Relaxed point defects in Sr3Al2O5Cu2Se2 (I4/mmm)

Each is one defect in a periodic cell, named by the atoms that it adds and removes. Nearby atoms may have rearranged, and its site needn't be the most stable one. Unless it was free, the lattice is the bulk crystal's, which may come from another functional.

O in place of one Cu atom (Al18Cu17O46Se18Sr27, charge -2, atomic moments summing to 0.9 μB), loosely relaxed in r2SCAN:
126
Lattice="11.4686 0 0 0 11.4686 0 5.7343 5.7343 13.7523" pbc="T T T"
Sr 1.901 1.905 0.025
Sr 5.757 1.898 0.027
O 3.825 3.739 0.004
O 7.667 3.798 0.024
O 11.468 3.797 0.021
Sr 9.568 5.713 0.025
O 7.73 7.64 0.005
O 11.424 7.653 0.003
Sr 9.563 9.567 0.022
O 0.004 11.47 0.009
O 7.668 11.474 0.022
Sr 9.562 1.904 0.093
Al 3.816 7.645 1.706
Al 3.821 3.8 1.773
Al 7.65 3.816 1.811
Al 11.476 3.816 1.813
Al 7.67 7.642 1.773
Al 11.466 7.644 1.773
Al 3.817 11.469 1.768
Al 7.648 11.457 1.814
Al 11.471 11.464 1.794
O 5.723 3.82 2.05
O 3.819 5.734 2.006
O 11.48 5.741 2.04
O 1.916 7.647 2.029
O 5.729 7.641 2.002
O 3.811 9.549 2.017
O 5.718 11.454 2.032
O 3.819 1.898 2.093
O 7.641 1.904 2.081
O 11.477 1.9 2.077
O 1.926 3.815 2.054
O 9.563 3.821 2.077
O 7.649 5.741 2.054
O 9.571 7.643 2.102
O 7.65 9.537 2.05
O 11.475 9.55 2.065
O 1.914 11.461 2.071
O 9.566 11.458 2.073
Sr 1.902 1.906 3.739
Sr 5.723 1.897 3.71
Sr 1.928 5.743 3.684
Sr 9.579 5.728 3.719
Sr 5.705 5.759 3.664
Sr 5.704 9.526 3.666
Sr 1.912 9.55 3.699
Sr 9.569 9.56 3.728
Sr 9.556 1.909 3.851
Se 7.548 3.924 5.123
Se 7.553 11.357 5.096
Se 11.565 3.879 5.151
Se 3.822 3.824 5.279
Se 3.824 7.646 5.294
Se 7.648 7.64 5.278
Se 11.484 7.647 5.295
Se 11.501 11.442 5.29
Se 3.81 11.458 5.288
O 9.384 13.484 6.326
Cu 7.49 13.368 6.742
Cu 5.746 3.831 6.824
Cu 9.632 3.863 6.833
Cu 7.658 5.691 6.825
Cu 11.502 5.67 6.817
Cu 7.649 9.603 6.813
Cu 5.77 11.445 6.807
Cu 13.328 3.771 6.86
Cu 3.817 5.714 6.869
Cu 5.751 7.641 6.866
Cu 13.382 7.637 6.879
Cu 9.565 7.675 6.88
Cu 3.824 9.568 6.874
Cu 11.524 9.588 6.867
Cu 13.356 11.499 6.886
Cu 3.786 13.383 6.902
Cu 9.892 11.881 7.155
Se 5.746 5.726 8.45
Se 9.572 5.707 8.402
Se 9.569 9.658 8.365
Se 5.779 13.365 8.406
Se 13.389 5.728 8.459
Se 13.404 9.54 8.485
Se 5.745 9.552 8.452
Se 13.35 13.376 8.46
Se 9.605 13.362 9.14
Sr 7.655 7.646 10.028
Sr 11.483 7.646 10.031
Sr 15.303 7.636 10.047
Sr 15.302 11.468 10.031
Sr 15.302 15.276 10.024
Sr 7.627 11.441 10.082
Sr 11.537 11.434 10.109
Sr 7.636 15.297 10.055
Sr 11.519 15.301 10.066
O 9.566 7.638 11.624
O 15.312 13.375 11.65
O 7.641 5.747 11.679
O 15.304 5.735 11.681
O 11.491 5.75 11.701
O 5.74 7.636 11.676
O 13.4 7.635 11.686
O 7.639 9.526 11.697
O 11.498 9.52 11.709
O 15.305 9.535 11.688
O 5.721 11.444 11.709
O 13.427 11.44 11.72
O 7.596 13.371 11.74
O 5.728 15.301 11.689
O 9.569 15.336 11.722
O 13.415 15.304 11.707
O 9.57 11.392 11.766
O 11.548 13.37 11.772
Al 9.574 13.359 11.857
Al 5.731 5.74 11.983
Al 9.563 5.741 11.975
Al 13.407 5.742 11.996
Al 5.728 9.533 11.995
Al 9.568 9.528 11.99
Al 13.412 9.529 12
Al 5.728 13.377 11.986
Al 13.418 13.375 11.987
O 9.542 5.78 13.747
Sr 7.658 11.466 13.729
Sr 11.472 11.47 13.736
O 9.552 13.381 13.683
Sr 7.661 15.274 13.717
Sr 11.471 15.274 13.721

O in place of one Al atom (Al17Cu18O46Se18Sr27, charge -3), relaxed in r2SCAN:
126
Lattice="11.4686 0 0 0 11.4686 0 5.7343 5.7343 13.7523" pbc="T T T"
Sr 1.77 1.77 0.209
Sr 9.697 1.771 0.207
Sr 1.77 9.698 0.208
Sr 9.697 9.697 0.206
Al 3.839 3.838 1.726
Al 7.63 3.838 1.725
Al 11.468 3.934 1.731
Al 11.469 7.532 1.732
Al 3.839 7.63 1.726
Al 7.631 7.63 1.727
Al 3.935 11.468 1.731
Al 7.534 11.467 1.731
O 3.898 1.978 2.008
O 7.573 1.979 2.009
O 1.979 3.897 2.008
O 5.735 3.869 2.048
O 9.491 3.898 2.009
O 3.87 5.734 2.047
O 7.601 5.735 2.047
O 1.979 7.571 2.009
O 5.735 7.601 2.047
O 9.491 7.571 2.009
O 3.898 9.491 2.009
O 7.573 9.491 2.009
O 11.468 2.21 2.051
O 11.469 5.733 2.137
O 11.469 9.257 2.05
O 2.211 11.468 2.051
O 5.735 11.468 2.136
O 9.258 11.468 2.052
Sr 1.798 1.798 3.569
Sr 9.67 1.799 3.571
Sr 1.799 9.67 3.57
Sr 9.671 9.669 3.572
Sr 5.737 1.96 3.674
Sr 1.961 5.736 3.675
Sr 5.738 5.737 3.674
Sr 9.508 5.735 3.676
Sr 5.736 9.508 3.676
O 11.468 11.467 4.151
Se 3.807 3.81 5.263
Se 7.66 3.809 5.266
Se 11.473 3.829 5.272
Se 11.468 7.64 5.266
Se 3.809 7.66 5.266
Se 7.662 7.663 5.269
Se 3.831 11.473 5.271
Se 7.642 11.469 5.265
Se 11.468 11.464 5.971
Cu 5.734 3.836 6.83
Cu 3.836 5.734 6.83
Cu 7.629 5.735 6.832
Cu 5.736 7.629 6.832
Cu 9.536 3.857 6.858
Cu 13.403 3.854 6.859
Cu 11.467 5.738 6.869
Cu 9.537 7.612 6.861
Cu 13.402 7.611 6.857
Cu 3.858 9.536 6.858
Cu 7.613 9.538 6.861
Cu 5.739 11.466 6.869
Cu 3.855 13.404 6.859
Cu 7.613 13.402 6.857
Cu 11.468 9.302 6.986
Cu 9.306 11.47 6.987
Cu 13.631 11.469 6.987
Cu 11.467 13.626 6.988
Se 5.731 5.731 8.439
Se 9.54 5.733 8.449
Se 13.395 5.731 8.447
Se 5.734 9.538 8.45
Se 5.733 13.393 8.448
Se 9.522 9.521 8.49
Se 13.415 9.519 8.488
Se 9.519 13.415 8.492
Se 13.417 13.417 8.492
Sr 11.467 7.641 10.016
Sr 7.644 11.467 10.017
Sr 11.467 11.468 10.026
Sr 15.29 11.467 10.018
Sr 11.466 15.292 10.017
Sr 7.641 7.64 10.06
Sr 15.294 7.64 10.061
Sr 7.641 15.296 10.062
Sr 15.295 15.297 10.062
O 7.668 5.734 11.631
O 11.468 5.733 11.569
O 15.267 5.734 11.632
O 9.571 7.646 11.633
O 13.363 7.646 11.634
O 5.733 7.67 11.632
O 7.647 9.571 11.634
O 11.468 9.555 11.617
O 15.288 9.571 11.634
O 5.733 11.468 11.568
O 9.555 11.467 11.618
O 13.378 11.467 11.618
O 7.647 13.364 11.634
O 11.467 13.38 11.618
O 15.288 13.364 11.634
O 5.734 15.265 11.633
O 9.571 15.289 11.634
O 13.363 15.287 11.633
Al 5.733 5.733 11.945
Al 9.564 5.733 11.943
Al 13.371 5.733 11.942
Al 9.539 9.538 11.934
Al 13.397 9.539 11.933
Al 5.733 9.565 11.944
Al 5.733 13.371 11.944
Al 9.538 13.397 11.934
Al 13.396 13.396 11.935
O 5.733 5.733 13.665
O 9.686 5.734 13.702
O 13.253 5.734 13.702
Sr 11.468 7.694 13.696
O 9.599 9.598 13.697
O 13.338 9.598 13.696
O 5.733 9.686 13.703
Sr 7.696 11.468 13.694
Sr 11.468 11.468 13.706
Sr 15.24 11.469 13.694
O 5.734 13.25 13.704
O 9.599 13.339 13.697
O 13.337 13.338 13.698
Sr 11.469 15.241 13.693

O in place of one Al atom (Al17Cu18O46Se18Sr27, charge -5), loosely relaxed in r2SCAN:
126
Lattice="11.4686 0 0 0 11.4686 0 5.7343 5.7343 13.7523" pbc="T T T"
Sr 1.765 1.773 0.216
Sr 9.691 1.77 0.219
Sr 1.767 9.696 0.23
Sr 9.69 9.694 0.232
Al 3.829 3.835 1.721
Al 7.632 3.835 1.721
Al 11.461 3.966 1.707
Al 11.466 7.506 1.711
Al 3.83 7.636 1.721
Al 7.63 7.634 1.723
Al 3.962 11.467 1.709
Al 7.5 11.468 1.709
O 11.465 2.243 1.943
O 3.907 1.978 1.984
O 7.555 1.977 1.981
O 1.971 3.912 1.985
O 9.491 3.914 1.984
O 1.973 7.558 1.981
O 9.489 7.559 1.981
O 11.466 9.227 1.966
O 3.911 9.495 1.978
O 7.551 9.493 1.984
O 2.24 11.47 1.952
O 9.222 11.468 1.956
O 5.732 3.872 2.052
O 3.867 5.733 2.056
O 7.594 5.736 2.058
O 5.729 7.596 2.059
O 11.466 5.736 2.18
O 5.732 11.471 2.182
Sr 1.677 1.687 3.579
Sr 9.793 1.681 3.583
Sr 1.669 9.808 3.598
Sr 9.791 9.805 3.597
Sr 5.729 1.959 3.673
Sr 1.953 5.735 3.675
Sr 5.731 5.734 3.668
Sr 9.509 5.737 3.674
Sr 5.729 9.513 3.675
O 11.468 11.485 3.708
Se 3.792 3.801 5.264
Se 7.667 3.807 5.265
Se 11.467 3.817 5.29
Se 3.799 7.674 5.266
Se 7.665 7.671 5.268
Se 11.467 7.652 5.287
Se 3.814 11.475 5.29
Se 7.648 11.474 5.29
Se 11.459 11.438 6.357
Cu 5.731 3.836 6.817
Cu 3.831 5.736 6.817
Cu 7.628 5.736 6.824
Cu 5.732 7.631 6.823
Cu 9.538 3.842 6.867
Cu 13.395 3.844 6.866
Cu 11.464 5.735 6.866
Cu 9.532 7.612 6.866
Cu 13.401 7.614 6.863
Cu 3.842 9.545 6.865
Cu 7.614 9.54 6.866
Cu 5.729 11.468 6.867
Cu 3.844 13.403 6.866
Cu 7.611 13.409 6.863
Cu 11.465 9.226 7.147
Cu 9.237 11.476 7.127
Cu 13.678 11.475 7.121
Cu 11.466 13.666 7.098
Se 5.724 5.729 8.444
Se 9.531 5.73 8.455
Se 13.399 5.733 8.452
Se 5.729 9.534 8.454
Se 5.73 13.403 8.452
Se 9.453 9.457 8.583
Se 13.472 9.456 8.583
Se 9.459 13.47 8.581
Se 13.461 13.467 8.58
Sr 11.465 11.462 9.888
Sr 11.462 7.636 10.012
Sr 7.63 11.465 10.011
Sr 15.293 11.468 10.01
Sr 11.464 15.294 10.008
Sr 7.621 7.624 10.088
Sr 15.302 7.628 10.088
Sr 7.622 15.309 10.087
Sr 15.301 15.304 10.083
O 11.464 5.731 11.523
O 5.728 11.47 11.526
O 9.57 7.642 11.642
O 13.355 7.645 11.645
O 7.638 9.573 11.642
O 11.462 9.559 11.599
O 15.288 9.576 11.643
O 9.555 11.465 11.596
O 13.371 11.467 11.597
O 7.641 13.36 11.641
O 11.463 13.372 11.595
O 15.286 13.361 11.645
O 5.727 15.263 11.65
O 9.572 15.29 11.643
O 13.355 15.289 11.641
O 7.668 5.732 11.656
O 15.257 5.73 11.652
O 5.727 7.671 11.657
Al 9.576 5.733 11.941
Al 13.35 5.731 11.939
Al 9.541 9.547 11.913
Al 13.384 9.549 11.913
Al 5.728 9.583 11.939
Al 5.73 13.357 11.939
Al 9.544 13.386 11.913
Al 13.381 13.387 11.913
Al 5.729 5.728 11.968
O 5.728 5.728 13.677
O 9.768 5.737 13.686
O 13.163 5.733 13.686
Sr 11.465 7.718 13.685
O 9.608 9.613 13.685
O 13.321 9.618 13.686
O 5.73 9.776 13.685
Sr 7.712 11.47 13.686
Sr 11.462 11.467 13.674
Sr 15.217 11.473 13.684
O 5.731 13.175 13.687
O 9.613 13.319 13.685
O 13.314 13.32 13.686
Sr 11.464 15.22 13.681

O in place of one Al atom (Al17Cu18O46Se18Sr27, charge -4, atomic moments summing to 0.8 μB), loosely relaxed in r2SCAN:
126
Lattice="11.4686 0 0 0 11.4686 0 5.7343 5.7343 13.7523" pbc="T T T"
Sr 1.769 1.774 0.219
Sr 9.689 1.773 0.218
Sr 1.769 9.694 0.22
Sr 9.689 9.693 0.219
Al 3.832 3.836 1.729
Al 7.627 3.836 1.728
Al 11.463 3.951 1.725
Al 11.464 7.517 1.725
Al 3.832 7.631 1.728
Al 7.627 7.631 1.728
Al 3.947 11.467 1.725
Al 7.513 11.467 1.725
O 3.903 1.979 2.003
O 7.558 1.979 2.003
O 11.464 2.234 2.001
O 1.974 3.906 2.003
O 9.485 3.907 2.003
O 1.975 7.562 2.003
O 9.484 7.562 2.002
O 11.464 9.233 2.002
O 3.903 9.489 2.003
O 7.557 9.489 2.002
O 2.23 11.468 2.002
O 9.229 11.468 2.001
O 5.73 3.871 2.056
O 3.867 5.734 2.057
O 7.593 5.734 2.057
O 5.729 7.596 2.057
O 11.464 5.734 2.157
O 5.73 11.468 2.158
Sr 1.741 1.746 3.567
Sr 9.719 1.746 3.567
Sr 1.741 9.725 3.568
Sr 9.719 9.724 3.569
Sr 5.731 1.958 3.678
Sr 1.953 5.735 3.678
Sr 5.73 5.734 3.676
Sr 9.506 5.736 3.679
Sr 5.731 9.51 3.678
O 11.465 11.47 3.813
Se 3.797 3.802 5.268
Se 7.662 3.805 5.27
Se 11.464 3.827 5.288
Se 11.467 7.647 5.286
Se 3.799 7.668 5.271
Se 7.662 7.667 5.271
Se 3.824 11.47 5.288
Se 7.642 11.473 5.286
Se 11.467 11.467 6.045
Cu 5.731 3.833 6.826
Cu 3.828 5.735 6.826
Cu 7.628 5.736 6.829
Cu 5.732 7.633 6.829
Cu 9.539 3.843 6.867
Cu 13.39 3.843 6.865
Cu 11.462 5.738 6.867
Cu 9.541 7.622 6.866
Cu 13.391 7.624 6.867
Cu 3.839 9.546 6.867
Cu 7.619 9.547 6.865
Cu 5.733 11.467 6.867
Cu 3.841 13.396 6.867
Cu 7.62 13.396 6.866
Cu 11.464 9.314 7.056
Cu 9.313 11.471 7.052
Cu 13.62 11.47 7.054
Cu 11.462 13.621 7.051
Se 5.727 5.73 8.442
Se 9.53 5.733 8.453
Se 13.394 5.733 8.452
Se 5.729 9.535 8.452
Se 9.488 9.49 8.541
Se 13.442 9.489 8.547
Se 5.731 13.398 8.453
Se 9.484 13.446 8.547
Se 13.44 13.445 8.544
Sr 11.463 7.644 10.012
Sr 7.64 11.467 10.011
Sr 11.463 11.468 9.975
Sr 15.288 11.468 10.012
Sr 11.463 15.291 10.012
Sr 7.63 7.635 10.07
Sr 15.297 7.634 10.072
Sr 7.631 15.3 10.072
Sr 15.295 15.3 10.072
O 11.464 5.733 11.544
O 5.729 11.468 11.545
O 7.668 5.733 11.643
O 15.258 5.733 11.643
O 9.567 7.646 11.64
O 13.358 7.646 11.64
O 5.729 7.672 11.643
O 7.641 9.572 11.64
O 11.463 9.559 11.613
O 15.285 9.572 11.641
O 9.553 11.467 11.613
O 13.372 11.467 11.612
O 7.642 13.363 11.64
O 11.463 13.377 11.613
O 15.285 13.363 11.641
O 5.729 15.263 11.642
O 9.568 15.289 11.641
O 13.358 15.289 11.641
Al 9.57 5.734 11.944
Al 13.357 5.733 11.944
Al 9.538 9.543 11.928
Al 13.388 9.543 11.928
Al 5.729 9.574 11.944
Al 5.729 13.362 11.944
Al 9.538 13.393 11.927
Al 13.388 13.393 11.928
Al 5.729 5.733 11.951
O 5.729 5.732 13.664
O 9.727 5.734 13.698
O 13.201 5.734 13.698
Sr 11.463 7.707 13.694
O 9.6 9.605 13.696
O 13.327 9.605 13.695
O 5.729 9.731 13.697
Sr 7.701 11.468 13.695
Sr 11.463 11.467 13.702
Sr 15.226 11.468 13.693
O 5.73 13.206 13.698
O 9.601 13.33 13.695
O 13.326 13.33 13.695
Sr 11.463 15.23 13.693

Se in place of one Sr atom (Al18Cu18O45Se19Sr26, charge -2), loosely relaxed in r2SCAN:
126
Lattice="11.4686 0 0 0 11.4686 0 5.7343 5.7343 13.7523" pbc="T T T"
O 7.677 0.004 0.011
Sr 5.744 1.928 0.014
O 3.733 3.732 0.023
O 11.455 3.826 0.007
Sr 1.929 5.745 0.014
O 0.004 7.675 0.011
O 7.702 7.702 0.035
O 3.826 11.454 0.007
O 7.813 3.792 0.06
O 3.793 7.814 0.06
Al 3.821 3.821 1.769
Al 7.683 3.831 1.806
Al 11.477 3.832 1.785
Al 3.831 7.683 1.806
Al 7.664 7.663 1.797
Al 11.484 7.66 1.794
Al 3.831 11.477 1.785
Al 7.661 11.483 1.794
Al 11.481 11.481 1.779
O 5.745 3.829 2.043
O 3.831 5.746 2.043
O 3.83 1.91 2.1
O 7.665 1.923 2.102
O 11.481 1.92 2.059
O 1.91 3.83 2.1
O 9.593 3.834 2.14
O 7.669 5.748 2.09
O 11.485 5.748 2.065
O 1.922 7.663 2.101
O 5.749 7.668 2.09
O 9.575 7.663 2.104
O 3.835 9.593 2.141
O 7.665 9.575 2.104
O 11.481 9.572 2.076
O 1.919 11.48 2.06
O 5.749 11.485 2.064
O 9.573 11.48 2.077
Sr 1.924 1.924 3.705
Sr 5.728 1.939 3.699
Sr 9.578 1.927 3.712
Sr 1.94 5.728 3.699
Sr 5.743 5.743 3.679
Sr 9.582 5.741 3.704
Sr 1.926 9.577 3.712
Sr 5.742 9.581 3.704
Sr 9.576 9.575 3.725
Se 11.547 7.587 5.189
Se 7.587 11.548 5.188
Se 11.508 11.508 5.205
Se 3.839 3.839 5.293
Se 11.491 3.822 5.282
Se 7.641 3.861 5.256
Se 3.861 7.641 5.255
Se 7.649 7.649 5.307
Se 3.823 11.492 5.281
Cu 9.66 7.275 6.668
Cu 11.667 9.528 6.66
Cu 7.28 9.663 6.669
Cu 9.526 11.662 6.661
Cu 5.734 3.829 6.883
Cu 9.554 3.838 6.876
Cu 13.405 3.777 6.918
Cu 3.829 5.735 6.883
Cu 7.652 5.699 6.902
Cu 11.558 5.658 6.881
Cu 13.446 7.609 6.875
Cu 5.699 7.654 6.902
Cu 3.838 9.555 6.875
Cu 13.376 11.482 6.885
Cu 5.658 11.558 6.881
Cu 3.777 13.405 6.917
Cu 7.61 13.446 6.875
Cu 11.483 13.375 6.885
Se 9.46 9.455 7.736
Se 13.395 9.534 8.375
Se 9.535 13.394 8.375
Se 9.604 5.732 8.51
Se 13.394 5.722 8.48
Se 5.758 5.758 8.47
Se 5.734 9.604 8.509
Se 13.346 13.344 8.471
Se 5.723 13.395 8.48
Se 10.381 10.381 9.716
Sr 7.711 7.71 10.05
Sr 15.294 7.666 10.047
Sr 7.666 15.292 10.047
Sr 15.282 15.281 10.049
Sr 11.515 7.698 10.108
Sr 7.698 11.515 10.108
Sr 15.193 11.474 10.068
Sr 11.474 15.192 10.068
O 7.645 5.746 11.673
O 11.493 5.724 11.698
O 15.306 5.738 11.675
O 5.746 7.647 11.673
O 9.568 7.612 11.692
O 13.414 7.642 11.691
O 7.615 9.568 11.693
O 15.312 9.557 11.66
O 5.724 11.492 11.697
O 7.642 13.415 11.691
O 15.298 13.4 11.683
O 5.737 15.305 11.676
O 9.556 15.311 11.659
O 13.401 15.298 11.683
O 13.44 11.475 11.847
O 11.475 13.441 11.847
Al 5.744 5.745 11.965
Al 9.579 5.736 11.974
Al 13.39 5.733 11.979
Al 5.738 9.58 11.974
Al 9.606 9.607 11.987
Al 13.379 9.605 12.048
Al 13.345 13.345 12.006
Al 5.733 13.39 11.979
Al 9.604 13.379 12.048
O 11.534 9.503 12.05
O 9.503 11.534 12.05
O 5.737 5.738 13.749
Sr 15.309 7.649 13.74
Sr 7.658 7.657 13.716
Sr 11.478 11.478 13.673
Sr 7.649 15.308 13.739
Sr 15.298 15.297 13.742
Sr 15.301 11.49 13.75
Sr 11.491 15.301 13.75

Se in place of one Sr atom (Al18Cu18O45Se19Sr26, charge -4), relaxed in r2SCAN:
126
Lattice="11.4686 0 0 0 11.4686 0 5.7343 5.7343 13.7523" pbc="T T T"
Sr 5.747 1.895 0.003
O 0.017 3.787 0.001
Sr 1.91 5.73 0.011
Sr 9.571 5.719 0.002
O 3.687 7.773 0.025
Sr 5.737 9.559 0.022
O 7.68 11.451 0.002
O 3.744 3.622 0.068
O 7.723 3.736 0.055
O 7.85 7.726 0.068
Al 3.8 3.778 1.807
Al 7.659 3.805 1.818
Al 11.476 3.807 1.795
Al 3.79 7.675 1.764
Al 7.687 7.666 1.806
Al 11.477 7.658 1.777
Al 3.807 11.458 1.778
Al 7.659 11.459 1.795
Al 11.465 11.468 1.773
O 5.719 3.805 2.039
O 3.799 5.738 2.014
O 7.659 5.746 2.038
O 11.477 5.736 2.026
O 5.728 7.667 2.013
O 5.73 11.458 2.026
O 3.803 1.865 2.138
O 7.653 1.889 2.098
O 11.464 1.898 2.074
O 1.904 3.804 2.111
O 9.575 3.813 2.094
O 1.891 7.662 2.118
O 9.601 7.66 2.137
O 3.804 9.575 2.114
O 7.661 9.563 2.112
O 11.467 9.569 2.054
O 1.896 11.466 2.056
O 9.568 11.47 2.074
Sr 5.703 5.758 3.622
Sr 5.718 1.884 3.682
Sr 1.906 5.743 3.691
Sr 9.576 5.745 3.679
Sr 1.883 9.582 3.724
Sr 5.719 9.563 3.695
Sr 9.574 9.577 3.749
Sr 1.886 1.887 3.751
Sr 9.552 1.905 3.779
Se 7.542 3.921 5.08
Se 11.491 3.881 5.142
Se 3.838 3.874 5.196
Se 7.59 7.613 5.189
Se 11.5 7.637 5.249
Se 7.585 11.425 5.163
Se 3.824 7.644 5.268
Se 3.811 11.432 5.263
Se 11.437 11.482 5.308
Cu 7.222 13.379 6.539
Cu 9.565 4.199 6.561
Cu 9.526 7.436 6.722
Cu 4.11 13.408 6.711
Cu 13.286 3.89 6.768
Cu 7.562 9.581 6.76
Cu 5.725 3.873 6.866
Cu 3.765 5.732 6.868
Cu 7.619 5.747 6.869
Cu 11.509 5.764 6.864
Cu 5.725 7.691 6.873
Cu 13.406 7.66 6.922
Cu 3.796 9.548 6.922
Cu 11.506 9.511 6.87
Cu 5.718 11.401 6.862
Cu 13.332 11.443 6.895
Cu 11.53 13.232 7.449
Cu 10.047 11.433 7.557
Se 9.17 13.716 7.832
Se 9.435 9.304 8.242
Se 13.692 13.495 8.22
Se 5.731 5.733 8.431
Se 9.604 5.723 8.527
Se 13.36 5.726 8.488
Se 5.734 9.569 8.495
Se 13.367 9.561 8.457
Se 5.758 13.319 8.554
Se 11.012 12.022 9.741
Sr 7.66 7.635 10.044
Sr 15.275 7.659 10.047
Sr 7.929 11.484 10.014
Sr 11.461 15.042 10.031
Sr 7.687 15.253 10.022
Sr 15.307 15.276 10.047
Sr 11.459 7.755 10.07
Sr 15.175 11.472 10.073
O 7.648 13.361 11.638
O 9.574 15.292 11.642
O 7.643 5.719 11.68
O 11.487 5.726 11.692
O 15.305 5.728 11.669
O 5.74 7.631 11.667
O 9.554 7.612 11.665
O 13.399 7.629 11.68
O 7.658 9.532 11.653
O 15.304 9.534 11.682
O 5.743 11.447 11.69
O 15.321 13.38 11.665
O 5.75 15.291 11.682
O 13.405 15.28 11.653
O 11.474 9.467 11.929
O 13.468 11.458 11.942
Al 5.758 13.336 11.947
Al 5.741 5.728 11.962
Al 9.596 5.711 11.951
Al 13.367 5.712 11.96
Al 5.756 9.571 11.958
Al 13.344 9.589 12.033
Al 9.667 13.274 12.001
Al 9.599 9.564 12.066
O 9.476 11.406 12.145
Al 13.368 13.335 12.068
O 11.529 13.464 12.167
O 17.195 5.742 13.743
Sr 7.641 7.618 13.731
Sr 15.291 7.646 13.74
Sr 11.487 11.446 13.709
O 5.748 13.391 13.743
Sr 7.653 15.281 13.67
Sr 15.319 15.292 13.726
O 9.542 17.19 13.745

Se in place of one Sr atom (Al18Cu18O45Se19Sr26, charge -3, atomic moments summing to 0.7 μB), relaxed in r2SCAN:
126
Lattice="11.4686 0 0 0 11.4686 0 5.7343 5.7343 13.7523" pbc="T T T"
O 7.705 3.752 0.038
Sr 1.904 5.725 0.039
O 3.684 7.786 0.032
Sr 5.732 9.552 0.026
O 3.761 3.586 0.074
O 7.851 7.697 0.069
Al 3.81 3.761 1.811
Al 7.654 3.798 1.803
Al 11.474 3.799 1.786
Al 11.471 7.649 1.784
Al 3.798 7.673 1.769
Al 7.683 7.655 1.808
Al 3.813 11.456 1.781
Al 7.656 11.452 1.788
Al 11.461 11.461 1.765
O 3.808 5.727 2.016
O 11.477 5.721 2.049
O 5.729 7.658 2.022
O 1.894 11.461 2.049
O 5.737 11.453 2.036
O 7.653 1.888 2.091
O 11.463 1.894 2.071
O 1.906 3.797 2.109
O 5.728 3.794 2.063
O 9.569 3.807 2.089
O 7.655 5.731 2.055
O 9.596 7.646 2.144
O 1.892 7.653 2.12
O 3.81 9.574 2.125
O 7.658 9.554 2.106
O 11.465 9.562 2.056
O 9.564 11.462 2.07
O 3.813 1.855 2.16
Sr 5.713 5.745 3.641
Sr 1.899 1.88 3.73
Sr 5.731 1.869 3.707
Sr 9.549 1.898 3.742
Sr 1.933 5.742 3.688
Sr 9.564 5.733 3.682
Sr 1.894 9.574 3.719
Sr 5.722 9.561 3.708
Sr 9.561 9.562 3.736
Se 11.528 3.898 5.149
Se 3.859 3.858 5.206
Se 7.579 3.889 5.159
Se 7.596 7.6 5.199
Se 11.496 7.626 5.239
Se 7.612 11.409 5.196
Se 3.826 7.647 5.277
Se 3.788 11.446 5.297
Se 11.428 11.464 5.278
Cu 9.595 4.135 6.59
Cu 7.366 13.343 6.592
Cu 13.445 3.9 6.812
Cu 9.525 7.552 6.759
Cu 7.561 9.537 6.773
Cu 5.714 11.423 6.842
Cu 3.908 13.415 6.813
Cu 11.539 13.587 6.797
Cu 5.725 3.814 6.873
Cu 3.814 5.747 6.872
Cu 7.636 5.751 6.871
Cu 11.515 5.785 6.875
Cu 5.725 7.672 6.878
Cu 13.417 7.659 6.916
Cu 11.508 9.457 6.857
Cu 3.79 9.561 6.923
Cu 13.253 11.46 6.921
Cu 10.401 11.553 7.616
Se 9.314 13.646 7.913
Se 9.464 9.435 8.254
Se 13.472 13.45 8.293
Se 5.738 5.721 8.438
Se 9.588 5.734 8.475
Se 13.364 5.729 8.481
Se 5.73 9.566 8.484
Se 13.356 9.563 8.467
Se 5.75 13.338 8.484
Se 10.833 12.117 9.881
Sr 7.663 7.642 10.035
Sr 15.276 7.656 10.042
Sr 7.837 11.466 10.044
Sr 11.449 15.095 10.046
Sr 7.681 15.25 10.036
Sr 15.29 15.261 10.034
Sr 11.45 7.741 10.067
Sr 15.188 11.47 10.06
O 7.639 13.359 11.643
O 9.564 15.296 11.645
O 7.637 5.718 11.672
O 11.484 5.719 11.677
O 15.296 5.721 11.658
O 5.734 7.629 11.663
O 9.55 7.605 11.656
O 13.391 7.629 11.675
O 7.655 9.524 11.657
O 15.298 9.539 11.677
O 5.741 11.444 11.675
O 15.318 13.372 11.657
O 5.742 15.283 11.676
O 13.4 15.27 11.657
O 11.463 9.477 11.89
O 13.446 11.461 11.883
Al 5.732 5.723 11.953
Al 9.586 5.71 11.956
Al 13.366 5.709 11.957
Al 5.749 9.562 11.957
Al 13.334 9.59 12.011
Al 5.751 13.338 11.954
Al 9.639 13.274 12.011
Al 9.591 9.556 12.075
Al 13.367 13.335 12.066
O 9.467 11.393 12.199
O 11.525 13.449 12.17
O 17.186 5.735 13.736
Sr 7.635 7.609 13.722
Sr 11.483 7.623 13.749
Sr 15.284 7.642 13.723
O 5.746 9.523 13.75
Sr 11.483 11.444 13.723
Sr 15.298 11.447 13.744
O 5.739 13.376 13.749
Sr 7.645 15.282 13.685
Sr 15.313 15.286 13.724
O 9.546 17.192 13.749
O 13.409 17.182 13.749
